Relaxed structures from a DFT study of Mo on Si's site at the Si core of the basal 90° Shockley partial in SiC (P63mc)

They can include metastable forms and reference structures, such as a clean host or a free molecule. Learned potentials proposed many of the starting structures, and made any amorphous part.

The defect in the perfect supercell (C448MoSi447, charge -2), relaxed in r2SCAN:
896
Lattice="18.6574 -20.1532 -1.5388 18.6574 20.1532 1.5388 0 0 12.3107" pbc="T T T"
Si 17.783 -17.677 -0.03
C 17.765 -15.748 0.003
Si 15.997 -15.126 0
Si 21.318 -15.127 -0.006
C 15.99 -13.228 0
C 21.323 -13.229 0
Si 14.216 -12.6 0
Si 19.544 -12.604 -0.002
Si 24.875 -12.598 0
C 14.214 -10.702 0
C 19.545 -10.703 0
C 24.876 -10.701 0
Si 10.661 -10.078 0
Si 15.992 -10.082 0
Si 21.321 -10.082 0
Si 26.652 -10.078 0
C 10.662 -8.189 0
C 15.992 -8.19 0
C 21.322 -8.19 0
C 26.652 -8.189 0
Si 7.106 -7.556 0
Si 12.438 -7.559 0
Si 17.769 -7.561 0
Si 23.098 -7.56 0
Si 28.43 -7.557 0
C 7.11 -5.664 0
C 12.44 -5.664 0
C 17.769 -5.664 0
C 23.098 -5.664 0
C 28.427 -5.663 0
Si 5.33 -5.035 0
Si 10.662 -5.039 0
Si 15.992 -5.041 0
Si 21.322 -5.041 0
Si 26.653 -5.039 0
Si 31.986 -5.033 0
C 10.666 -3.151 0
C 15.993 -3.151 0
C 21.321 -3.151 0
C 26.649 -3.151 0
C 5.334 -3.15 0
C 31.978 -3.147 0
Si 3.54 -2.515 0
Si 8.886 -2.52 0
Si 14.216 -2.52 0
Si 19.545 -2.521 0
Si 24.874 -2.52 0
Si 30.206 -2.517 0
C 35.264 -0.689 0
C 3.557 -0.621 0
C 8.892 -0.625 0
C 14.218 -0.625 0
C 19.544 -0.625 0
C 24.87 -0.625 0
C 30.191 -0.624 0
Si 5.328 -0.002 0
Si 10.664 -0.001 0
Si 15.992 -0.001 0
Si 21.321 -0.001 0
Si 26.649 -0.001 0
Si 31.976 -0.005 0
C 18.654 -18.255 1.547
Si 20.431 -17.64 1.535
C 15.098 -15.735 1.542
C 20.434 -15.739 1.539
Si 18.652 -15.126 1.533
C 13.324 -13.226 1.539
C 18.657 -13.228 1.539
C 23.989 -13.226 1.54
Si 16.881 -12.601 1.538
Si 22.209 -12.601 1.538
C 11.548 -10.701 1.539
C 16.88 -10.702 1.539
C 22.211 -10.702 1.539
Si 13.326 -10.079 1.539
Si 18.657 -10.082 1.538
Si 23.987 -10.08 1.539
C 7.996 -8.19 1.539
C 13.327 -8.189 1.539
C 18.657 -8.19 1.539
C 23.987 -8.189 1.539
C 29.317 -8.189 1.539
Si 9.772 -7.557 1.539
Si 15.104 -7.56 1.539
Si 20.433 -7.56 1.539
Si 25.764 -7.558 1.539
C 9.775 -5.663 1.539
C 15.105 -5.664 1.539
C 20.433 -5.664 1.539
C 25.762 -5.664 1.539
C 31.093 -5.663 1.539
Si 7.996 -5.038 1.539
Si 13.327 -5.04 1.539
Si 18.657 -5.041 1.539
Si 23.987 -5.04 1.539
Si 29.319 -5.037 1.539
C 8.002 -3.151 1.539
C 13.329 -3.151 1.539
C 18.657 -3.151 1.539
C 23.985 -3.151 1.539
C 29.313 -3.15 1.54
Si 6.218 -2.52 1.538
Si 11.551 -2.52 1.539
Si 16.881 -2.521 1.539
Si 22.21 -2.521 1.539
Si 27.54 -2.519 1.539
Si 32.869 -2.515 1.545
C 6.229 -0.624 1.539
C 11.555 -0.625 1.539
C 16.881 -0.625 1.539
C 22.207 -0.625 1.539
C 27.532 -0.625 1.54
Si 7.999 -0.002 1.538
Si 13.328 -0.001 1.539
Si 18.657 -0.001 1.539
Si 23.985 -0.001 1.539
Si 29.312 -0.002 1.54
Si 34.602 0.012 1.544
C 2.677 1.897 1.544
C 8.002 1.889 1.539
C 13.329 1.887 1.539
C 18.657 1.887 1.539
C 23.984 1.888 1.539
C 29.312 1.888 1.54
C 34.635 1.898 1.545
Si 4.441 2.521 1.538
Si 9.774 2.518 1.539
Si 15.104 2.519 1.539
Si 20.433 2.519 1.539
Si 25.763 2.519 1.539
Si 31.095 2.516 1.539
C 4.448 4.418 1.539
C 9.776 4.414 1.539
C 15.105 4.413 1.539
C 20.433 4.413 1.539
C 25.762 4.414 1.539
C 31.092 4.414 1.539
Si 7.996 5.037 1.539
Si 13.327 5.038 1.539
Si 18.657 5.039 1.539
Si 23.987 5.038 1.539
Si 29.319 5.036 1.539
C 7.997 6.927 1.539
C 13.327 6.926 1.539
C 18.657 6.926 1.539
C 23.986 6.926 1.539
C 29.316 6.926 1.539
Si 11.549 7.558 1.539
Si 16.88 7.56 1.539
Si 22.21 7.559 1.539
Si 27.541 7.557 1.539
C 11.549 9.451 1.539
C 16.88 9.452 1.539
C 22.21 9.451 1.539
C 27.541 9.452 1.539
Si 13.326 10.078 1.539
Si 18.657 10.081 1.539
Si 23.987 10.077 1.539
C 13.325 11.963 1.539
C 18.657 11.965 1.539
C 23.989 11.961 1.539
Si 15.104 12.6 1.539
Si 20.43 12.608 1.539
C 15.1 14.488 1.539
C 20.43 14.498 1.539
Si 18.655 15.17 1.539
C 18.656 17.057 1.539
Si 16.833 17.655 1.539
Mo 18.655 19.717 1.54
C 32.821 -0.625 1.564
Si 2.693 0.013 1.571
C 1.023 -0.69 1.763
Si 17.767 -17.631 3.076
C 17.764 -15.733 3.08
Si 15.99 -15.117 3.078
Si 21.319 -15.121 3.075
C 15.99 -13.224 3.078
C 21.323 -13.227 3.078
Si 14.215 -12.598 3.077
Si 19.544 -12.601 3.076
Si 24.875 -12.598 3.078
C 14.214 -10.7 3.078
C 19.546 -10.702 3.078
C 24.876 -10.701 3.078
Si 10.661 -10.078 3.078
Si 15.992 -10.08 3.077
Si 21.322 -10.081 3.078
Si 26.652 -10.078 3.078
C 10.661 -8.189 3.078
C 15.992 -8.189 3.078
C 21.322 -8.19 3.078
C 26.652 -8.189 3.078
Si 7.107 -7.556 3.078
Si 12.438 -7.559 3.078
Si 17.769 -7.56 3.078
Si 23.098 -7.56 3.078
Si 28.43 -7.557 3.078
C 7.111 -5.664 3.078
C 12.44 -5.664 3.078
C 17.769 -5.664 3.078
C 23.098 -5.664 3.078
C 28.427 -5.664 3.078
Si 5.331 -5.036 3.076
Si 10.662 -5.039 3.078
Si 15.992 -5.041 3.078
Si 21.322 -5.041 3.078
Si 26.652 -5.039 3.078
Si 31.984 -5.037 3.08
C 5.34 -3.153 3.08
C 10.666 -3.151 3.078
C 15.993 -3.151 3.078
C 21.321 -3.151 3.078
C 26.648 -3.151 3.078
C 31.973 -3.153 3.082
Si 3.558 -2.514 3.075
Si 8.886 -2.519 3.078
Si 14.217 -2.52 3.078
Si 19.545 -2.521 3.078
Si 24.874 -2.52 3.078
Si 30.203 -2.519 3.081
C 3.602 -0.624 3.1
C 8.893 -0.625 3.078
C 14.218 -0.625 3.077
C 19.544 -0.625 3.078
C 24.87 -0.625 3.078
C 30.184 -0.624 3.086
C 35.535 -0.62 3.073
Si 0.015 0.013 3.109
Si 5.351 -0.001 3.088
Si 10.665 -0.001 3.078
Si 15.993 -0.001 3.078
Si 21.32 -0.001 3.078
Si 26.648 -0.001 3.079
Si 31.962 -0.001 3.088
C 5.341 1.891 3.079
C 10.666 1.888 3.078
C 15.993 1.887 3.078
C 21.32 1.888 3.078
C 26.648 1.888 3.078
C 31.974 1.891 3.083
Si 7.11 2.519 3.079
Si 12.44 2.519 3.078
Si 17.769 2.519 3.078
Si 23.098 2.519 3.078
Si 28.428 2.518 3.078
Si 33.759 2.521 3.078
C 7.112 4.415 3.078
C 12.44 4.413 3.078
C 17.769 4.413 3.078
C 23.097 4.414 3.078
C 28.426 4.414 3.078
Si 5.33 5.035 3.077
Si 10.662 5.037 3.078
Si 15.992 5.039 3.078
Si 21.322 5.039 3.078
Si 26.652 5.037 3.078
Si 31.984 5.036 3.078
C 10.662 6.926 3.078
C 15.992 6.926 3.078
C 21.321 6.926 3.078
C 26.651 6.926 3.078
Si 8.884 7.557 3.078
Si 14.215 7.559 3.078
Si 19.545 7.56 3.078
Si 24.875 7.558 3.078
Si 30.207 7.556 3.078
C 8.884 9.452 3.078
C 14.215 9.452 3.078
C 19.545 9.452 3.078
C 24.876 9.451 3.078
Si 10.661 10.077 3.078
Si 15.992 10.08 3.078
Si 21.321 10.081 3.077
Si 26.652 10.076 3.078
C 15.992 11.965 3.078
C 21.322 11.965 3.077
Si 12.438 12.598 3.078
Si 17.77 12.608 3.075
Si 23.1 12.597 3.077
C 17.768 14.498 3.074
C 23.105 14.484 3.077
Si 15.988 15.117 3.082
Si 21.326 15.117 3.077
C 15.976 16.986 3.091
C 21.343 16.986 3.08
Si 19.567 17.652 3.116
C 18.652 -18.259 4.617
Si 20.431 -17.64 4.617
C 15.098 -15.737 4.617
C 20.433 -15.739 4.616
Si 18.654 -15.118 4.617
C 13.324 -13.225 4.617
C 18.657 -13.225 4.617
C 23.988 -13.227 4.617
Si 16.881 -12.598 4.617
Si 22.209 -12.6 4.617
C 11.549 -10.701 4.617
C 16.88 -10.7 4.617
C 22.211 -10.702 4.617
Si 13.326 -10.079 4.617
Si 18.657 -10.081 4.617
Si 23.987 -10.08 4.617
C 7.996 -8.189 4.617
C 13.327 -8.189 4.617
C 18.657 -8.189 4.617
C 23.986 -8.189 4.617
C 29.316 -8.19 4.617
Si 9.772 -7.558 4.617
Si 15.104 -7.56 4.617
Si 20.434 -7.56 4.617
Si 25.764 -7.559 4.617
C 9.776 -5.664 4.617
C 15.105 -5.664 4.617
C 20.433 -5.664 4.617
C 25.762 -5.664 4.616
C 31.09 -5.665 4.618
Si 7.996 -5.038 4.617
Si 13.328 -5.04 4.617
Si 18.657 -5.041 4.617
Si 23.986 -5.04 4.616
Si 29.317 -5.039 4.617
C 8.004 -3.151 4.618
C 13.33 -3.151 4.617
C 18.657 -3.151 4.617
C 23.984 -3.151 4.616
C 29.31 -3.152 4.618
Si 6.223 -2.519 4.617
Si 11.552 -2.52 4.617
Si 16.881 -2.521 4.617
Si 22.209 -2.52 4.616
Si 27.537 -2.52 4.618
Si 32.872 -2.52 4.616
C 0.888 -0.624 4.649
C 6.242 -0.624 4.623
C 11.557 -0.625 4.616
C 16.881 -0.625 4.617
C 22.206 -0.625 4.616
C 27.529 -0.625 4.619
C 32.863 -0.624 4.618
Si 2.668 -0.006 4.617
Si 8.007 -0.001 4.62
Si 13.329 -0.001 4.616
Si 18.657 -0.001 4.617
Si 23.983 -0.001 4.616
Si 29.308 -0.001 4.62
Si 34.649 -0.002 4.612
C 2.667 1.887 4.617
C 8.004 1.889 4.617
C 13.33 1.888 4.617
C 18.657 1.887 4.617
C 23.984 1.888 4.616
C 29.31 1.889 4.618
C 34.643 1.892 4.618
Si 4.441 2.514 4.615
Si 9.775 2.519 4.617
Si 15.105 2.519 4.617
Si 20.433 2.519 4.617
Si 25.762 2.519 4.617
Si 31.092 2.519 4.618
C 4.443 4.413 4.616
C 9.776 4.414 4.617
C 15.105 4.413 4.617
C 20.433 4.413 4.617
C 25.762 4.414 4.616
C 31.09 4.416 4.618
Si 7.996 5.037 4.617
Si 13.327 5.038 4.617
Si 18.657 5.039 4.616
Si 23.987 5.038 4.617
Si 29.317 5.037 4.617
C 7.997 6.927 4.617
C 13.327 6.926 4.617
C 18.657 6.926 4.616
C 23.986 6.926 4.617
C 29.316 6.927 4.617
Si 11.549 7.558 4.617
Si 16.88 7.559 4.617
Si 22.21 7.56 4.616
Si 27.541 7.557 4.617
C 11.549 9.451 4.617
C 16.88 9.451 4.617
C 22.21 9.452 4.616
C 27.541 9.452 4.617
Si 13.326 10.077 4.617
Si 18.656 10.081 4.616
Si 23.987 10.078 4.617
C 13.324 11.962 4.617
C 18.656 11.965 4.615
C 23.988 11.963 4.617
Si 15.103 12.597 4.618
Si 20.433 12.601 4.616
C 15.098 14.483 4.62
C 20.433 14.488 4.616
Si 18.652 15.117 4.619
C 18.648 16.985 4.631
Si 16.885 17.639 4.604
Si 17.767 -17.631 6.158
C 17.764 -15.733 6.153
Si 15.99 -15.117 6.155
Si 21.319 -15.121 6.157
C 15.99 -13.224 6.155
C 21.323 -13.227 6.155
Si 14.215 -12.598 6.156
Si 19.544 -12.601 6.157
Si 24.875 -12.598 6.155
C 14.214 -10.7 6.156
C 19.546 -10.702 6.156
C 24.876 -10.702 6.155
Si 10.661 -10.078 6.156
Si 15.992 -10.08 6.156
Si 21.322 -10.081 6.156
Si 26.652 -10.078 6.155
C 10.662 -8.189 6.155
C 15.992 -8.189 6.156
C 21.322 -8.19 6.155
C 26.651 -8.19 6.155
Si 7.106 -7.556 6.155
Si 12.438 -7.559 6.156
Si 17.769 -7.56 6.156
Si 23.098 -7.56 6.156
Si 28.429 -7.558 6.155
C 7.109 -5.663 6.155
C 12.441 -5.664 6.156
C 17.769 -5.664 6.155
C 23.098 -5.664 6.155
C 28.425 -5.664 6.155
Si 5.329 -5.035 6.155
Si 10.663 -5.04 6.155
Si 15.992 -5.041 6.155
Si 21.322 -5.041 6.155
Si 26.651 -5.04 6.155
Si 31.983 -5.037 6.155
C 10.668 -3.151 6.155
C 15.994 -3.151 6.155
C 21.32 -3.151 6.155
C 26.646 -3.152 6.155
C 31.977 -3.15 6.156
C 5.335 -3.149 6.155
Si 3.552 -2.515 6.155
Si 8.89 -2.52 6.155
Si 14.217 -2.52 6.155
Si 19.545 -2.521 6.155
Si 24.873 -2.52 6.155
Si 30.204 -2.519 6.156
C 3.566 -0.624 6.155
C 8.901 -0.625 6.155
C 14.218 -0.625 6.155
C 19.544 -0.625 6.155
C 24.867 -0.625 6.155
C 30.197 -0.624 6.156
C 35.531 -0.623 6.155
Si 0 0 6.155
Si 5.337 -0.003 6.155
Si 10.669 -0.001 6.155
Si 15.993 -0.001 6.155
Si 21.32 -0.001 6.155
Si 26.644 -0.001 6.155
Si 31.982 -0.002 6.155
C 5.336 1.888 6.155
C 10.668 1.888 6.155
C 15.993 1.887 6.155
C 21.32 1.887 6.155
C 26.646 1.888 6.155
C 31.977 1.89 6.155
Si 7.109 2.517 6.155
Si 12.441 2.519 6.155
Si 17.769 2.519 6.155
Si 23.098 2.519 6.155
Si 28.426 2.52 6.155
Si 33.76 2.518 6.155
C 7.11 4.414 6.155
C 12.441 4.414 6.155
C 17.769 4.413 6.155
C 23.097 4.414 6.155
C 28.425 4.415 6.155
Si 5.328 5.034 6.155
Si 10.662 5.038 6.155
Si 15.992 5.038 6.155
Si 21.322 5.039 6.155
Si 26.651 5.038 6.155
Si 31.983 5.037 6.155
C 10.662 6.926 6.155
C 15.992 6.925 6.155
C 21.321 6.926 6.155
C 26.651 6.926 6.155
Si 8.884 7.557 6.155
Si 14.215 7.558 6.156
Si 19.545 7.56 6.155
Si 24.875 7.558 6.156
Si 30.207 7.557 6.155
C 8.884 9.452 6.155
C 14.214 9.45 6.156
C 19.545 9.451 6.155
C 24.875 9.451 6.156
Si 10.661 10.076 6.155
Si 15.992 10.077 6.156
Si 21.321 10.079 6.155
Si 26.652 10.076 6.156
C 15.99 11.96 6.156
C 21.322 11.964 6.155
Si 12.437 12.597 6.156
Si 17.767 12.597 6.156
Si 23.098 12.6 6.155
C 17.764 14.482 6.157
C 23.1 14.491 6.155
Si 15.99 15.12 6.155
Si 21.318 15.122 6.153
C 15.988 17.004 6.154
C 21.324 17.007 6.155
Si 19.538 17.639 6.156
C 18.654 -18.255 7.686
Si 20.431 -17.64 7.698
C 15.098 -15.735 7.691
C 20.434 -15.739 7.694
Si 18.652 -15.126 7.7
C 13.324 -13.226 7.694
C 18.657 -13.228 7.694
C 23.989 -13.226 7.693
Si 16.881 -12.601 7.696
Si 22.209 -12.601 7.695
C 11.548 -10.701 7.694
C 16.88 -10.702 7.694
C 22.211 -10.702 7.694
Si 13.326 -10.079 7.695
Si 18.657 -10.082 7.695
Si 23.987 -10.08 7.694
C 7.996 -8.189 7.694
C 13.327 -8.189 7.694
C 18.657 -8.19 7.694
C 23.986 -8.189 7.694
C 29.316 -8.19 7.694
Si 9.772 -7.558 7.694
Si 15.104 -7.56 7.695
Si 20.433 -7.56 7.694
Si 25.764 -7.559 7.694
C 9.776 -5.664 7.694
C 15.105 -5.664 7.694
C 20.433 -5.664 7.694
C 25.762 -5.664 7.694
C 31.09 -5.665 7.693
Si 7.997 -5.038 7.694
Si 13.328 -5.04 7.694
Si 18.657 -5.041 7.694
Si 23.986 -5.04 7.694
Si 29.317 -5.039 7.694
C 8.004 -3.151 7.693
C 13.33 -3.151 7.694
C 18.657 -3.151 7.694
C 23.984 -3.151 7.694
C 29.31 -3.152 7.693
Si 6.223 -2.519 7.694
Si 11.552 -2.52 7.695
Si 16.881 -2.521 7.694
Si 22.209 -2.521 7.694
Si 27.537 -2.52 7.693
Si 32.872 -2.52 7.695
C 0.888 -0.624 7.662
C 6.242 -0.624 7.687
C 11.557 -0.625 7.695
C 16.881 -0.625 7.694
C 22.206 -0.625 7.695
C 27.529 -0.625 7.692
C 32.863 -0.624 7.693
Si 2.668 -0.006 7.694
Si 8.007 -0.001 7.691
Si 13.329 -0.001 7.695
Si 18.657 -0.001 7.694
Si 23.983 -0.001 7.695
Si 29.308 -0.001 7.691
Si 34.649 -0.002 7.699
C 2.667 1.887 7.694
C 8.004 1.889 7.694
C 13.33 1.888 7.694
C 18.657 1.887 7.694
C 23.984 1.888 7.694
C 29.31 1.889 7.693
C 34.643 1.892 7.693
Si 4.441 2.514 7.695
Si 9.775 2.519 7.694
Si 15.105 2.519 7.694
Si 20.433 2.519 7.694
Si 25.762 2.519 7.694
Si 31.092 2.519 7.693
C 4.443 4.413 7.694
C 9.776 4.414 7.694
C 15.105 4.413 7.694
C 20.433 4.413 7.694
C 25.761 4.414 7.694
C 31.09 4.416 7.693
Si 7.996 5.037 7.694
Si 13.327 5.038 7.694
Si 18.657 5.039 7.694
Si 23.987 5.038 7.694
Si 29.317 5.037 7.694
C 7.997 6.926 7.694
C 13.327 6.925 7.694
C 18.657 6.926 7.694
C 23.986 6.926 7.694
C 29.316 6.927 7.694
Si 11.549 7.558 7.694
Si 16.88 7.558 7.694
Si 22.21 7.559 7.694
Si 27.541 7.557 7.694
C 16.88 9.449 7.694
C 11.549 9.451 7.694
C 22.21 9.452 7.694
C 27.541 9.452 7.694
Si 13.326 10.077 7.694
Si 18.657 10.078 7.694
Si 23.986 10.078 7.694
C 13.325 11.963 7.694
C 18.657 11.961 7.694
C 23.988 11.965 7.694
Si 15.103 12.598 7.694
Si 20.432 12.601 7.694
C 15.099 14.489 7.694
C 20.433 14.491 7.694
Si 18.651 15.118 7.694
C 18.653 16.999 7.694
Si 16.878 17.633 7.694
C 17.765 -15.748 9.23
Si 15.997 -15.126 9.233
Si 21.318 -15.127 9.239
C 15.99 -13.228 9.233
C 21.323 -13.229 9.233
Si 14.216 -12.6 9.233
Si 19.544 -12.604 9.235
Si 24.875 -12.598 9.233
C 14.214 -10.702 9.233
C 19.545 -10.703 9.233
C 24.876 -10.701 9.233
Si 10.661 -10.078 9.233
Si 15.992 -10.082 9.234
Si 21.321 -10.082 9.233
Si 26.652 -10.078 9.233
C 10.662 -8.189 9.233
C 15.992 -8.19 9.233
C 21.322 -8.19 9.233
C 26.652 -8.189 9.233
Si 7.107 -7.556 9.233
Si 12.438 -7.559 9.233
Si 17.769 -7.561 9.233
Si 23.098 -7.56 9.233
Si 28.43 -7.557 9.233
C 7.111 -5.664 9.232
C 12.44 -5.664 9.233
C 17.769 -5.664 9.233
C 23.098 -5.664 9.233
C 28.427 -5.664 9.233
Si 5.331 -5.036 9.234
Si 10.662 -5.04 9.233
Si 15.992 -5.041 9.233
Si 21.322 -5.041 9.233
Si 26.652 -5.039 9.233
Si 31.984 -5.037 9.231
C 5.34 -3.153 9.231
C 10.666 -3.151 9.233
C 15.993 -3.151 9.233
C 21.32 -3.151 9.233
C 26.648 -3.151 9.233
C 31.973 -3.153 9.229
Si 3.558 -2.514 9.235
Si 8.886 -2.519 9.233
Si 14.217 -2.52 9.233
Si 19.545 -2.521 9.233
Si 24.874 -2.52 9.233
Si 30.203 -2.519 9.23
C 3.602 -0.624 9.211
C 8.893 -0.625 9.233
C 14.218 -0.625 9.234
C 19.544 -0.625 9.233
C 24.87 -0.625 9.233
C 30.184 -0.624 9.225
C 35.535 -0.62 9.238
Si 0.015 0.013 9.202
Si 5.351 -0.001 9.223
Si 10.665 -0.001 9.233
Si 15.993 -0.001 9.233
Si 21.32 -0.001 9.233
Si 26.648 -0.001 9.233
Si 31.962 -0.001 9.223
C 5.341 1.891 9.232
C 10.666 1.888 9.233
C 15.993 1.887 9.233
C 21.32 1.887 9.233
C 26.648 1.888 9.233
C 31.974 1.891 9.228
Si 7.11 2.519 9.232
Si 12.44 2.519 9.233
Si 17.769 2.519 9.233
Si 23.098 2.519 9.233
Si 28.428 2.518 9.233
Si 33.759 2.521 9.233
C 7.112 4.415 9.232
C 12.44 4.413 9.233
C 17.769 4.413 9.233
C 23.097 4.414 9.233
C 28.426 4.414 9.233
Si 5.33 5.035 9.234
Si 10.662 5.037 9.233
Si 15.992 5.038 9.233
Si 21.322 5.039 9.233
Si 26.652 5.037 9.233
Si 31.984 5.036 9.233
C 10.662 6.926 9.233
C 15.992 6.925 9.233
C 21.321 6.926 9.233
C 26.651 6.926 9.233
Si 8.883 7.557 9.233
Si 14.215 7.558 9.233
Si 19.545 7.56 9.233
Si 24.875 7.558 9.233
Si 30.207 7.556 9.233
C 8.884 9.451 9.233
C 14.214 9.45 9.233
C 19.545 9.451 9.234
C 24.876 9.451 9.233
Si 10.66 10.076 9.233
Si 15.992 10.077 9.233
Si 21.321 10.079 9.233
Si 26.652 10.076 9.233
C 15.99 11.96 9.232
C 21.322 11.964 9.233
Si 12.437 12.597 9.233
Si 17.767 12.597 9.232
Si 23.098 12.6 9.233
C 17.764 14.482 9.231
C 23.1 14.491 9.233
Si 15.99 15.12 9.233
Si 21.318 15.122 9.235
C 15.988 17.004 9.235
C 21.324 17.007 9.233
Si 19.538 17.639 9.232
Si 17.783 -17.677 9.263
C 1.023 -0.69 10.548
C 32.821 -0.625 10.747
Si 2.693 0.012 10.74
C 18.656 -18.302 10.772
Si 20.399 -17.678 10.772
C 15.1 -15.738 10.772
C 20.438 -15.749 10.772
Si 18.656 -15.138 10.772
C 13.324 -13.227 10.772
C 18.657 -13.233 10.772
C 23.989 -13.225 10.772
Si 16.882 -12.604 10.772
Si 22.209 -12.601 10.772
C 11.549 -10.701 10.772
C 16.88 -10.703 10.772
C 22.211 -10.702 10.772
Si 13.327 -10.08 10.772
Si 18.657 -10.083 10.772
Si 23.987 -10.08 10.772
C 7.996 -8.19 10.772
C 13.327 -8.189 10.772
C 18.657 -8.19 10.772
C 23.987 -8.19 10.772
C 29.317 -8.189 10.772
Si 9.772 -7.558 10.772
Si 15.104 -7.56 10.772
Si 20.433 -7.561 10.772
Si 25.764 -7.559 10.772
C 9.775 -5.663 10.772
C 15.104 -5.664 10.772
C 20.433 -5.664 10.772
C 25.762 -5.664 10.772
C 31.092 -5.663 10.772
Si 7.996 -5.038 10.772
Si 13.327 -5.04 10.772
Si 18.657 -5.041 10.772
Si 23.987 -5.04 10.772
Si 29.319 -5.037 10.772
C 8.002 -3.151 10.772
C 13.329 -3.151 10.772
C 18.657 -3.151 10.772
C 23.985 -3.151 10.772
C 29.313 -3.15 10.771
Si 6.218 -2.52 10.773
Si 11.551 -2.52 10.772
Si 16.881 -2.521 10.772
Si 22.21 -2.52 10.772
Si 27.54 -2.52 10.772
Si 32.869 -2.515 10.766
C 6.229 -0.624 10.772
C 11.555 -0.625 10.772
C 16.881 -0.625 10.772
C 22.207 -0.625 10.772
C 27.532 -0.625 10.771
Si 7.999 -0.002 10.773
Si 13.328 -0.001 10.772
Si 18.657 -0.001 10.772
Si 23.985 -0.001 10.772
Si 29.312 -0.002 10.771
Si 34.602 0.012 10.767
C 2.677 1.897 10.767
C 8.002 1.889 10.772
C 13.329 1.887 10.772
C 18.657 1.887 10.772
C 23.984 1.888 10.772
C 29.312 1.888 10.771
C 34.635 1.898 10.766
Si 4.441 2.521 10.772
Si 9.774 2.518 10.772
Si 15.104 2.519 10.772
Si 20.433 2.519 10.772
Si 25.763 2.519 10.772
Si 31.095 2.516 10.772
C 4.448 4.418 10.772
C 9.776 4.414 10.772
C 15.105 4.413 10.772
C 20.433 4.413 10.772
C 25.762 4.414 10.772
C 31.092 4.414 10.772
Si 7.996 5.037 10.772
Si 13.327 5.038 10.772
Si 18.657 5.039 10.772
Si 23.987 5.038 10.772
Si 29.319 5.036 10.772
C 7.997 6.927 10.772
C 13.327 6.926 10.772
C 18.657 6.926 10.772
C 23.986 6.926 10.772
C 29.316 6.926 10.772
Si 11.549 7.558 10.772
Si 16.88 7.559 10.772
Si 22.21 7.559 10.772
Si 27.541 7.557 10.772
C 11.549 9.451 10.772
C 16.88 9.451 10.772
C 22.21 9.452 10.772
C 27.541 9.452 10.772
Si 13.326 10.077 10.772
Si 18.656 10.081 10.773
Si 23.987 10.078 10.772
C 13.324 11.962 10.772
C 18.656 11.965 10.773
C 23.988 11.963 10.771
Si 15.103 12.597 10.77
Si 20.433 12.601 10.772
C 15.098 14.483 10.768
C 20.433 14.488 10.772
Si 18.652 15.117 10.769
C 18.648 16.985 10.758
Si 16.885 17.639 10.785
C 5.337 1.89 12.311
C 10.666 1.888 12.311
C 15.993 1.887 12.311
C 21.321 1.887 12.311
C 26.648 1.888 12.311
C 31.976 1.887 12.311
Si 7.107 2.518 12.311
Si 12.439 2.519 12.311
Si 17.769 2.519 12.311
Si 23.098 2.519 12.311
Si 28.429 2.517 12.311
Si 33.763 2.513 12.311
C 7.112 4.415 12.311
C 12.44 4.413 12.311
C 17.769 4.413 12.311
C 23.098 4.414 12.311
C 28.427 4.414 12.311
Si 5.331 5.036 12.311
Si 10.662 5.037 12.311
Si 15.992 5.039 12.311
Si 21.322 5.039 12.311
Si 26.653 5.037 12.311
Si 31.987 5.034 12.311
C 10.662 6.926 12.311
C 15.992 6.926 12.311
C 21.321 6.926 12.311
C 26.651 6.926 12.311
Si 8.883 7.557 12.311
Si 14.215 7.559 12.311
Si 19.545 7.56 12.311
Si 24.876 7.558 12.311
Si 30.208 7.555 12.311
C 8.884 9.452 12.311
C 14.215 9.452 12.311
C 19.545 9.452 12.311
C 24.876 9.451 12.31
Si 10.661 10.077 12.311
Si 15.992 10.08 12.311
Si 21.321 10.081 12.312
Si 26.652 10.076 12.311
C 15.992 11.965 12.31
C 21.322 11.965 12.312
Si 12.438 12.598 12.311
Si 17.77 12.608 12.314
Si 23.1 12.597 12.311
C 17.768 14.498 12.314
C 23.105 14.484 12.311
Si 15.988 15.117 12.307
Si 21.326 15.117 12.311
C 15.976 16.986 12.297
C 21.343 16.985 12.308
Si 19.567 17.652 12.272
